Relaxed structures from a DFT study of F on O's site in amorphous In-Ga-Zn oxide (In:Ga:Zn = 2:1:3)

They can include metastable forms and reference structures, such as a clean host or a free molecule. Learned potentials proposed many of the starting structures, and made any amorphous part.

A periodic cell (FGa12In24O89Zn36, charge +1), relaxed in r2SCAN:
162
Lattice="12.6289 0 0 0 12.6289 0 0 0 12.6289" pbc="T T T"
O 4.623 0.953 0.082
O 8.341 2.659 0.054
O 10.3 4.877 0.523
Zn 4.227 5.482 0.5
Zn 11.792 11.864 0.53
O 5.757 4.256 0.589
O 0.228 6.955 0.727
O 0.612 3.682 0.845
O 7.586 7.192 0.822
O 8.659 10.322 0.789
O 0.63 0.521 0.88
Zn 11.81 8.688 1.11
In 6.657 11.285 1.103
Zn 9.08 1.339 1.176
Zn 8.955 5.935 1.6
O 1.941 10.134 1.749
Zn 1.377 2.176 1.779
In 1.428 5.57 1.826
In 11.423 3.699 1.928
Zn 4.481 1.018 1.971
Zn 1.708 12.024 2.071
O 6.138 2.176 2.203
O 4.878 6.155 2.22
In 5.973 7.889 2.221
O 10.942 11.726 2.294
O 8.152 12.608 2.275
Ga 6.18 4.097 2.415
Ga 9.248 11.075 2.413
O 2.758 1.185 2.742
O 10.048 2.288 2.688
O 6.724 9.802 2.658
O 5.449 12.094 2.692
O 7.894 4.692 2.857
O 11.834 8.848 3.002
O 2.578 4.216 3.105
O 12.404 5.115 3.144
O 9.767 6.853 3.06
Ga 2.449 8.912 3.065
O 2.191 7.076 3.16
O 4.274 8.995 3.168
O 0.09 2.399 3.263
Zn 11.675 6.869 3.39
In 11.517 0.728 3.453
Ga 4.992 10.613 3.74
O 0.624 12.096 3.701
In 6.773 0.83 3.792
Zn 3.766 2.744 4.015
Zn 9.014 3.395 3.976
O 5.142 4.149 3.986
O 9.125 10.26 4.028
In 3.816 5.88 4.061
O 6.773 7.535 4.087
Zn 12.624 10.314 4.173
Ga 7.601 9.192 4.386
In 1 3.921 4.536
In 8.385 6.228 4.524
O 3.463 11.397 4.505
Zn 10.487 8.695 4.58
O 1.626 9.307 4.71
In 2.164 0.425 4.759
O 4.957 1.406 4.906
O 7.612 2.479 5.01
O 9.725 4.653 5.345
O 11.97 6.961 5.341
O 6.087 10.056 5.253
O 10.925 0.448 5.412
O 7.817 12.424 5.398
O 2.319 2.389 5.468
O 8.869 8.115 5.486
Zn 6.113 3.748 5.617
O 2.144 5.518 5.645
In 1.336 7.491 5.75
O 11.452 10.005 5.72
Zn 9.928 11.334 5.694
O 12.268 3.382 6.049
O 7.212 5.258 5.975
O 4.656 6.47 5.95
Zn 11.419 5.254 6.098
Zn 5.12 8.447 6.122
In 2.754 10.588 6.306
Ga 8.104 1.329 6.399
O 1.411 12.164 6.535
Ga 11.349 1.84 6.568
O 3.348 8.725 6.8
In 4.757 1.361 6.959
Zn 8.696 4.538 7.039
In 6.784 11.227 6.955
Zn 6.452 6.546 7.125
O 8.892 10.55 7.143
O 9.623 2 7.158
Zn 1.419 2.617 7.213
O 4.59 11.744 7.216
O 4.995 3.493 7.26
In 3.592 5.272 7.381
Zn 8.746 8.501 7.387
Zn 11.833 9.145 7.431
O 6.649 8.498 7.468
O 6.781 0.875 7.667
O 0.819 8.014 7.731
O 12.523 1.603 8.047
O 11.603 5.47 8.03
O 8.631 6.422 8.014
O 2 4.118 8.266
O 3.187 1.226 8.398
In 0.462 12.114 8.476
O 8.065 3.65 8.571
Zn 2.621 8.651 8.648
O 10.458 8.294 8.658
O 5.685 5.877 8.778
Ga 10.296 6.462 8.824
O 11.679 10.622 8.784
O 2.232 10.804 8.752
Ga 3.612 12.02 8.803
In 0.782 6.08 8.946
Zn 9.056 2.13 9.021
O 2.841 6.659 9.004
O 7.117 10.938 9.041
Zn 9.389 10.976 8.953
In 6.098 3.799 9.287
Zn 6.462 9.151 9.317
Zn 3.039 2.826 9.571
O 9.24 0.277 9.709
Zn 12.472 2.987 9.748
Zn 7.561 6.382 9.666
F 4.501 9.046 9.708
In 6.81 0.129 9.937
Zn 4.253 6.034 10.211
O 4.765 12.154 10.171
O 4.255 4.06 10.329
O 12.411 0.132 10.449
O 6.489 2.081 10.397
O 10.584 2.642 10.359
O 9.936 5.83 10.522
O 0.115 7.519 10.513
In 11.485 9.277 10.495
O 0.147 4.798 10.591
O 7.318 8.052 10.629
Ga 10.743 0.806 10.732
O 1.526 2.367 10.752
O 9.568 10.193 10.755
O 7.343 4.89 10.912
In 9.199 4.015 11.388
Zn 1.257 0.681 11.639
O 2.59 8.795 11.729
Zn 1.528 4.008 11.758
In 11.538 6.171 11.838
O 4.908 6.88 11.845
Zn 4.537 8.769 11.755
Zn 1.593 7.22 11.86
Zn 8.957 11.642 11.87
O 2.441 11.762 11.942
Ga 4.272 11.966 11.905
In 8.628 8.62 12.102
O 7.208 12.459 12.051
Zn 6.623 5.99 12.263
O 10.598 8.078 12.303
O 12.478 10.158 12.379
O 10.309 0.335 12.469
In 6.3 2.267 12.463
O 2.439 5.542 12.538
Ga 1.723 10.162 12.506
O 5.07 10.425 12.602

A periodic cell (FGa12In24O89Zn36, charge +1), relaxed in HSE06:
162
Lattice="12.6289 0 0 0 12.6289 0 0 0 12.6289" pbc="T T T"
O 4.646 0.949 0.083
O 8.331 2.65 0.052
O 10.303 4.874 0.527
Zn 4.23 5.511 0.511
Zn 11.789 11.873 0.535
O 5.751 4.259 0.598
O 0.207 6.935 0.73
O 7.583 7.197 0.82
O 8.659 10.319 0.796
O 0.643 0.509 0.874
O 0.608 3.675 0.855
Zn 11.816 8.686 1.103
In 6.656 11.279 1.107
Zn 9.081 1.342 1.183
Zn 8.945 5.936 1.608
Zn 1.369 2.158 1.785
In 1.417 5.564 1.831
O 1.942 10.129 1.757
In 11.427 3.696 1.924
Zn 4.491 1.004 1.968
Zn 1.708 12.02 2.08
O 6.133 2.179 2.214
O 4.882 6.177 2.232
In 5.993 7.887 2.246
O 10.921 11.757 2.29
O 8.138 12.611 2.274
Ga 6.175 4.094 2.419
Ga 9.237 11.089 2.416
O 2.769 1.183 2.747
O 10.055 2.307 2.687
O 6.734 9.798 2.656
O 5.461 12.088 2.702
O 7.879 4.702 2.863
O 11.827 8.842 3
O 2.561 4.224 3.111
O 12.4 5.102 3.138
O 9.755 6.849 3.067
O 2.204 7.072 3.138
Ga 2.466 8.905 3.064
O 4.286 9.006 3.165
O 0.08 2.388 3.257
Zn 11.661 6.855 3.384
In 11.514 0.728 3.458
Ga 4.995 10.618 3.748
O 0.618 12.094 3.703
In 6.764 0.839 3.797
Zn 3.755 2.739 4.021
Zn 9.004 3.41 3.978
O 5.121 4.152 3.975
O 9.126 10.277 4.03
In 3.802 5.873 4.051
O 6.778 7.555 4.107
Zn 0.015 10.297 4.183
Ga 7.607 9.211 4.393
In 0.988 3.907 4.523
In 8.384 6.245 4.532
O 3.463 11.4 4.508
Zn 10.49 8.705 4.573
O 1.643 9.282 4.71
In 2.156 0.413 4.756
O 4.961 1.417 4.917
O 7.606 2.487 5.011
O 9.712 4.668 5.348
O 11.963 6.951 5.328
O 6.098 10.073 5.256
O 10.93 0.443 5.403
O 2.293 2.375 5.446
O 7.792 12.447 5.401
O 8.874 8.128 5.477
Zn 6.104 3.765 5.606
O 2.116 5.519 5.629
In 1.307 7.48 5.732
O 11.464 9.995 5.726
Zn 9.945 11.323 5.707
O 4.62 6.459 5.95
O 12.258 3.37 6.032
O 7.2 5.279 5.958
Zn 11.412 5.247 6.104
Zn 5.138 8.447 6.113
In 2.778 10.605 6.31
Ga 8.089 1.347 6.403
O 1.423 12.154 6.53
Ga 11.348 1.826 6.564
O 3.385 8.767 6.802
In 4.772 1.376 6.96
Zn 8.672 4.567 7.039
In 6.785 11.258 6.951
Zn 6.413 6.523 7.133
O 8.883 10.559 7.148
O 9.628 1.966 7.156
Zn 1.407 2.602 7.198
O 4.974 3.513 7.247
O 4.602 11.761 7.211
In 3.546 5.244 7.343
Zn 8.74 8.491 7.378
Zn 11.847 9.144 7.446
O 6.654 8.471 7.467
O 6.774 0.884 7.669
O 0.841 8.001 7.712
O 12.526 1.581 8.027
O 11.625 5.495 8.029
O 8.658 6.409 8.02
O 1.985 4.102 8.251
O 3.213 1.235 8.385
O 8.021 3.609 8.519
In 0.474 12.106 8.475
Zn 2.64 8.628 8.613
O 10.462 8.295 8.662
O 5.738 5.873 8.814
Ga 10.313 6.466 8.832
O 11.726 10.606 8.804
O 2.243 10.837 8.753
Ga 3.627 12.037 8.794
Zn 9.064 2.135 9.012
In 0.787 6.084 8.954
O 2.847 6.627 8.97
O 7.102 10.951 9.03
Zn 9.342 10.977 8.97
In 6.103 3.796 9.294
Zn 6.466 9.148 9.308
Zn 3.032 2.831 9.561
O 9.231 0.278 9.717
Zn 7.578 6.38 9.672
F 4.503 9.033 9.715
Zn 12.477 2.982 9.771
In 6.801 0.129 9.954
Zn 4.271 6.025 10.187
O 4.764 12.16 10.172
O 4.266 4.053 10.31
O 12.409 0.162 10.429
O 6.485 2.078 10.408
O 10.574 2.642 10.361
O 9.962 5.804 10.518
O 0.112 7.521 10.513
In 11.482 9.277 10.495
O 0.156 4.809 10.595
O 7.349 8.063 10.625
Ga 10.735 0.804 10.725
O 1.534 2.374 10.761
O 9.578 10.192 10.76
O 7.377 4.881 10.924
In 9.212 4.012 11.417
Zn 1.259 0.671 11.629
Zn 1.518 4.014 11.773
In 11.534 6.176 11.834
O 4.908 6.876 11.833
O 2.58 8.789 11.764
Zn 4.521 8.769 11.758
Zn 1.578 7.219 11.88
Zn 8.958 11.637 11.88
Ga 4.284 11.965 11.905
O 2.454 11.76 11.951
O 7.201 12.424 12.045
In 8.632 8.626 12.109
Zn 6.621 5.992 12.254
O 10.593 8.078 12.292
O 12.483 10.161 12.383
O 10.309 0.335 12.458
In 6.292 2.289 12.462
Ga 1.725 10.169 12.517
O 2.435 5.544 12.565
O 5.074 10.428 12.607

A periodic cell (FGa12In24O89Zn36, charge -1), relaxed in r2SCAN:
162
Lattice="12.6289 0 0 0 12.6289 0 0 0 12.6289" pbc="T T T"
O 4.377 1.34 0.006
O 8.289 2.714 0.104
O 6.091 9.187 0.202
O 10.353 4.86 0.486
Zn 4.227 5.489 0.46
O 5.785 4.28 0.599
O 0.239 7.009 0.648
Zn 11.758 11.87 0.58
O 0.641 3.678 0.828
O 7.691 6.995 0.781
O 0.59 0.558 0.919
O 8.597 10.383 0.86
In 6.358 11.177 0.985
Zn 11.779 8.69 1.101
Zn 9.016 1.366 1.196
Zn 9.041 5.91 1.614
Zn 1.436 2.213 1.787
In 1.435 5.645 1.758
O 1.897 10.202 1.815
Zn 4.487 1.053 1.9
In 11.47 3.688 1.901
In 5.996 8.049 2.023
O 4.809 6.339 2.096
Zn 1.715 12.093 2.102
O 6.161 2.162 2.191
O 10.889 11.719 2.327
O 8.168 0.075 2.351
Ga 6.263 4.037 2.386
Ga 9.136 11.134 2.468
O 10.092 2.305 2.666
O 5.38 12.164 2.735
O 2.776 1.208 2.789
O 6.714 10.001 2.824
O 7.953 4.648 2.862
O 11.852 8.853 3.008
O 2.599 4.252 3.051
O 12.434 5.13 3.098
O 9.826 6.832 3.092
Ga 2.459 8.954 3.08
O 2.142 7.123 3.172
O 4.272 9.075 3.151
O 0.117 2.4 3.265
In 11.522 0.727 3.436
Zn 11.737 6.89 3.404
O 0.627 12.101 3.742
In 6.768 0.811 3.787
Ga 5.023 10.649 3.795
O 5.168 4.182 3.907
In 3.876 5.955 3.914
O 6.844 7.555 3.857
Zn 3.78 2.762 3.992
Zn 9.064 3.368 3.967
O 9.13 10.258 4.068
Zn 0.008 10.302 4.202
Ga 7.561 9.2 4.384
In 1.027 3.941 4.483
In 8.343 6.228 4.473
Zn 10.437 8.701 4.529
O 3.52 11.449 4.65
In 2.151 0.43 4.82
O 1.669 9.324 4.763
O 5.002 1.482 4.933
O 7.666 2.457 5.005
O 9.729 4.657 5.316
O 12.032 6.932 5.341
O 10.939 0.448 5.407
O 6.052 9.994 5.362
O 7.808 12.403 5.413
O 2.323 2.417 5.496
Zn 6.137 3.67 5.539
O 8.822 8.097 5.484
O 2.154 5.482 5.612
O 11.436 9.969 5.723
Zn 9.925 11.325 5.702
O 4.627 6.532 5.797
In 1.391 7.475 5.754
O 7.154 5.262 5.925
O 12.279 3.377 6.022
Zn 11.43 5.245 6.05
Zn 5.097 8.41 6.223
Ga 8.099 1.311 6.417
In 2.782 10.572 6.396
Ga 11.349 1.83 6.576
O 1.399 12.131 6.587
In 4.73 1.269 6.969
Zn 8.68 4.513 6.951
O 3.334 8.696 6.956
In 6.78 11.226 6.985
In 3.708 5.12 7.142
O 9.634 1.941 7.195
Zn 1.344 2.796 7.204
O 5.004 3.378 7.168
Zn 6.523 6.489 7.223
O 8.882 10.564 7.172
O 4.58 11.692 7.341
Zn 8.735 8.514 7.375
Zn 11.845 9.143 7.447
O 6.661 8.411 7.523
O 6.768 0.811 7.667
O 0.817 7.962 7.727
O 11.623 5.427 7.99
O 8.646 6.319 7.979
O 12.542 1.656 8.05
O 2.084 4.253 8.258
O 7.924 3.561 8.363
O 3.212 1.167 8.469
O 5.279 5.75 8.521
In 0.466 12.125 8.516
O 10.398 8.293 8.583
Ga 10.349 6.465 8.746
Zn 2.557 8.688 8.791
O 11.713 10.596 8.813
O 2.225 10.791 8.835
In 0.769 6.081 8.944
Zn 8.926 2.129 9.033
Zn 9.28 10.978 9.002
Ga 3.631 11.979 8.958
O 7.074 10.906 9.074
In 6.054 3.789 9.223
Zn 6.465 9.094 9.354
Zn 3.031 2.751 9.602
O 9.18 0.285 9.708
O 2.548 6.919 9.697
Zn 12.399 2.98 9.768
Zn 7.93 6.336 9.803
F 4.531 9.106 9.793
In 6.775 0.089 10.002
Zn 4.122 5.895 10.156
O 6.603 2.09 10.342
O 10.507 2.633 10.342
O 12.364 0.177 10.445
O 4.276 3.938 10.36
O 4.747 12.158 10.351
O 9.913 5.808 10.452
O 12.576 7.572 10.477
O 7.492 8.008 10.509
O 0.081 4.806 10.577
In 11.377 9.32 10.556
Ga 10.671 0.788 10.73
O 1.465 2.388 10.727
O 7.346 4.812 10.81
O 9.508 10.265 10.799
In 9.218 3.99 11.432
Zn 1.671 7.24 11.605
Zn 1.208 0.713 11.665
Zn 1.497 4.038 11.729
O 4.957 6.7 11.689
In 11.491 6.257 11.826
Zn 4.59 8.608 11.784
O 2.687 8.811 11.974
Zn 8.912 11.662 11.996
O 2.4 11.812 11.952
Ga 4.254 12.128 12.149
O 7.182 12.531 12.108
Zn 6.638 5.905 12.23
In 8.406 8.667 12.235
O 10.467 8.123 12.343
In 6.247 2.318 12.396
O 12.471 10.181 12.405
O 10.294 0.373 12.49
O 2.432 5.544 12.502
Ga 1.727 10.201 12.566

A periodic cell (FGa12In24O89Zn36, charge -1), relaxed in HSE06:
162
Lattice="12.6289 0 0 0 12.6289 0 0 0 12.6289" pbc="T T T"
O 4.393 1.341 0.01
O 8.286 2.714 0.1
O 6.092 9.145 0.225
O 10.359 4.854 0.482
Zn 4.227 5.494 0.468
O 5.784 4.268 0.605
O 0.225 6.988 0.643
Zn 11.752 11.875 0.587
O 0.637 3.666 0.836
O 7.702 6.973 0.766
O 0.598 0.545 0.913
O 8.586 10.382 0.866
In 6.301 11.147 0.963
Zn 11.791 8.688 1.095
Zn 9.026 1.379 1.205
Zn 9.036 5.895 1.622
Zn 1.428 2.193 1.793
In 1.426 5.637 1.757
O 1.899 10.194 1.826
Zn 4.498 1.032 1.9
In 11.478 3.687 1.896
In 5.996 8.044 2.039
O 4.818 6.337 2.104
Zn 1.713 12.086 2.112
O 6.155 2.165 2.206
O 10.867 11.745 2.325
O 8.183 0.11 2.381
Ga 6.254 4.032 2.392
Ga 9.111 11.156 2.467
O 10.104 2.33 2.669
O 2.782 1.196 2.79
O 6.713 10.004 2.817
O 5.398 12.162 2.755
O 7.936 4.654 2.871
O 2.587 4.254 3.048
O 11.848 8.845 3.008
O 12.436 5.118 3.089
O 9.82 6.82 3.095
O 2.152 7.115 3.146
Ga 2.473 8.944 3.082
O 4.279 9.078 3.151
O 0.108 2.389 3.26
In 11.52 0.725 3.441
Zn 11.725 6.876 3.402
O 0.623 12.098 3.748
In 6.764 0.819 3.795
Ga 5.03 10.649 3.798
O 5.151 4.178 3.905
In 3.86 5.941 3.898
O 6.863 7.57 3.85
Zn 3.776 2.749 4.003
Zn 9.051 3.379 3.969
O 9.122 10.277 4.064
Zn 0.029 10.283 4.218
Ga 7.561 9.216 4.379
In 1.023 3.926 4.467
In 8.345 6.244 4.475
Zn 10.432 8.722 4.512
O 3.511 11.434 4.644
In 2.153 0.411 4.818
O 1.685 9.287 4.771
O 4.992 1.462 4.936
O 7.653 2.472 5.014
O 9.717 4.669 5.321
O 12.028 6.917 5.331
O 10.951 0.451 5.403
O 6.063 10.003 5.365
O 7.791 12.433 5.425
O 2.3 2.397 5.471
Zn 6.139 3.705 5.536
O 8.824 8.111 5.473
O 2.132 5.466 5.602
In 1.371 7.444 5.734
O 11.438 9.963 5.726
Zn 9.935 11.326 5.71
O 4.577 6.54 5.772
O 7.146 5.304 5.916
O 12.276 3.373 6.008
Zn 11.425 5.236 6.055
Zn 5.114 8.395 6.223
Ga 8.082 1.339 6.43
In 2.808 10.576 6.4
Ga 11.354 1.826 6.575
O 1.418 12.114 6.585
Zn 8.657 4.53 6.949
In 4.747 1.286 6.964
O 3.38 8.74 6.987
In 6.777 11.257 6.976
O 4.988 3.389 7.14
In 3.71 5.119 7.118
O 9.641 1.923 7.191
Zn 1.344 2.806 7.185
O 8.873 10.589 7.179
Zn 6.555 6.485 7.275
O 4.59 11.714 7.327
Zn 8.743 8.54 7.359
O 6.676 8.406 7.529
Zn 11.865 9.13 7.452
O 6.759 0.818 7.67
O 0.844 7.931 7.704
O 12.556 1.647 8.031
O 11.629 5.446 7.992
O 8.641 6.293 8.01
O 2.089 4.267 8.237
O 7.867 3.503 8.292
O 3.233 1.183 8.449
O 5.262 5.739 8.505
In 0.486 12.114 8.513
O 10.39 8.29 8.558
Ga 10.351 6.471 8.745
Zn 2.566 8.68 8.779
O 11.797 10.559 8.829
O 2.242 10.82 8.847
In 0.77 6.08 8.948
Ga 3.645 12.001 8.94
Zn 8.926 2.137 9.023
Zn 9.213 10.989 9.024
O 7.058 10.934 9.065
In 6.058 3.792 9.227
Zn 6.467 9.109 9.352
Zn 3.024 2.758 9.591
O 9.168 0.295 9.71
O 2.533 6.92 9.711
Zn 12.4 2.964 9.778
F 4.549 9.098 9.823
Zn 7.967 6.372 9.854
In 6.762 0.102 10.02
Zn 4.116 5.889 10.145
O 10.491 2.635 10.341
O 4.285 3.934 10.337
O 4.74 12.184 10.343
O 12.355 0.207 10.416
O 6.608 2.099 10.356
O 9.928 5.804 10.452
O 12.557 7.574 10.473
O 7.523 8.053 10.517
O 0.078 4.81 10.572
In 11.384 9.331 10.558
Ga 10.658 0.786 10.723
O 1.469 2.39 10.729
O 7.374 4.811 10.795
O 9.538 10.284 10.797
In 9.226 3.989 11.447
Zn 1.664 7.239 11.611
Zn 1.203 0.699 11.654
Zn 1.475 4.042 11.737
O 4.961 6.675 11.682
In 11.483 6.267 11.822
Zn 4.586 8.58 11.8
O 2.682 8.802 12.004
Zn 8.907 11.657 12.009
O 2.406 11.808 11.96
Ga 4.26 12.13 12.144
O 7.177 12.512 12.106
Zn 6.633 5.873 12.236
O 10.465 8.13 12.34
In 8.406 8.659 12.267
In 6.249 2.312 12.405
O 12.482 10.184 12.411
O 10.293 0.372 12.479
O 2.427 5.537 12.52
Ga 1.736 10.204 12.578

A periodic cell (Ga12In24O90Zn36), relaxed in r2SCAN:
162
Lattice="12.6289 0 0 0 12.6289 0 0 0 12.6289" pbc="T T T"
O 4.423 1.42 0.045
O 8.358 2.627 0.047
O 5.861 9.384 0.296
O 10.324 4.874 0.489
Zn 4.242 5.554 0.478
O 5.811 4.326 0.565
O 0.26 6.993 0.629
Zn 11.709 11.836 0.599
O 0.601 3.665 0.796
O 7.676 7.096 0.764
O 8.669 10.361 0.87
O 0.498 0.573 0.965
Zn 11.81 8.665 1.101
In 6.578 11.197 1.1
Zn 9.057 1.341 1.235
Zn 8.998 5.942 1.604
In 1.43 5.607 1.742
Zn 1.443 2.279 1.828
O 1.946 10.224 1.806
In 11.438 3.692 1.907
Zn 4.468 1.135 1.953
In 5.989 8.061 2.004
Zn 1.678 12.103 2.091
O 6.109 2.23 2.195
O 4.986 6.181 2.175
O 8.083 0.014 2.301
O 10.87 11.767 2.35
Ga 6.163 4.195 2.406
Ga 9.165 11.12 2.518
O 5.301 12.11 2.564
O 2.737 1.147 2.724
O 10.061 2.293 2.685
O 7.913 4.674 2.848
O 6.761 10.02 2.873
O 2.579 4.189 3.007
Ga 2.487 8.937 3.049
O 11.866 8.854 3
O 12.436 5.128 3.083
O 9.828 6.833 3.073
O 2.219 7.101 3.072
O 4.305 9.025 3.123
O 0.083 2.427 3.246
Zn 11.732 6.879 3.384
In 11.557 0.738 3.47
In 6.68 0.817 3.777
O 6.891 7.563 3.819
Ga 5.043 10.61 3.765
O 0.644 12.091 3.755
In 3.854 5.929 3.939
Zn 9.003 3.369 3.958
O 5.138 4.15 3.991
Zn 3.776 2.763 4.08
O 9.17 10.259 4.114
Zn 0.035 10.291 4.199
Ga 7.6 9.181 4.407
In 1.007 3.933 4.501
In 8.36 6.224 4.471
Zn 10.481 8.672 4.566
O 3.547 11.367 4.621
O 1.679 9.277 4.721
In 2.237 0.389 4.792
O 4.884 1.323 4.964
O 7.603 2.44 4.992
O 9.714 4.64 5.304
O 12.035 6.902 5.321
O 6.061 9.947 5.345
O 10.964 0.42 5.427
O 2.285 2.402 5.396
O 7.711 12.401 5.376
O 2.209 5.486 5.534
O 8.851 8.082 5.495
Zn 6.157 3.697 5.601
In 1.392 7.45 5.748
O 11.494 9.932 5.742
O 4.68 6.503 5.807
Zn 10.027 11.301 5.751
O 7.185 5.276 5.945
O 12.261 3.364 6.014
Zn 11.425 5.213 6.047
Zn 5.104 8.392 6.206
Ga 8.056 1.286 6.396
In 2.758 10.523 6.375
O 1.43 12.109 6.546
Ga 11.367 1.826 6.582
O 3.316 8.63 6.897
Zn 8.701 4.529 6.974
In 6.788 11.183 6.952
In 4.655 1.189 7.071
O 9.614 1.903 7.149
In 3.733 5.118 7.144
O 5.029 3.351 7.181
Zn 6.534 6.503 7.23
O 8.897 10.587 7.173
Zn 1.543 2.58 7.252
Zn 8.757 8.507 7.383
O 4.619 11.544 7.36
O 6.693 8.425 7.515
Zn 11.914 9.141 7.479
O 6.739 0.799 7.678
O 0.826 7.884 7.72
O 11.598 5.415 7.986
O 8.664 6.34 7.996
O 12.539 1.634 8.063
O 2.939 1.465 8.212
O 2.066 4.311 8.196
O 7.961 3.572 8.406
O 5.307 5.754 8.543
In 0.626 12.137 8.53
O 10.415 8.324 8.593
Ga 10.375 6.492 8.754
Zn 2.563 8.564 8.767
O 2.247 10.647 8.776
O 11.867 10.587 8.828
In 0.78 6.012 8.922
Zn 9.018 2.145 8.988
Zn 9.199 10.943 9.022
O 7.041 10.906 9.079
Ga 4.044 10.983 9.056
In 6.066 3.789 9.22
Zn 6.414 9.038 9.363
Zn 3.03 2.858 9.53
O 9.132 0.284 9.724
Zn 12.436 2.937 9.716
O 2.552 6.86 9.726
O 4.521 9.334 9.722
Zn 7.95 6.335 9.807
In 6.808 0.137 9.934
O 4.654 12.367 10.1
Zn 4.157 5.905 10.19
O 10.524 2.614 10.33
O 12.344 0.177 10.434
O 6.505 2.086 10.386
O 4.29 3.953 10.382
O 9.923 5.82 10.457
O 12.585 7.534 10.453
In 11.447 9.331 10.525
O 0.088 4.746 10.559
O 7.479 8.002 10.551
Ga 10.65 0.772 10.724
O 1.537 2.356 10.752
O 7.362 4.815 10.836
O 9.539 10.261 10.795
In 9.247 3.99 11.418
Ga 3.861 0.139 11.615
Zn 1.687 7.233 11.593
Zn 4.586 8.72 11.628
Zn 0.994 0.796 11.747
Zn 1.515 4.031 11.722
O 4.951 6.789 11.72
In 11.521 6.231 11.814
O 2.662 8.836 11.944
Zn 8.862 11.662 11.958
O 2.363 11.886 12.013
O 7.035 12.39 12.061
Zn 6.648 5.988 12.187
In 8.524 8.674 12.189
O 10.535 8.123 12.319
In 6.307 2.427 12.424
O 12.486 10.2 12.411
O 10.253 0.327 12.476
O 2.458 5.528 12.504
Ga 1.727 10.197 12.58
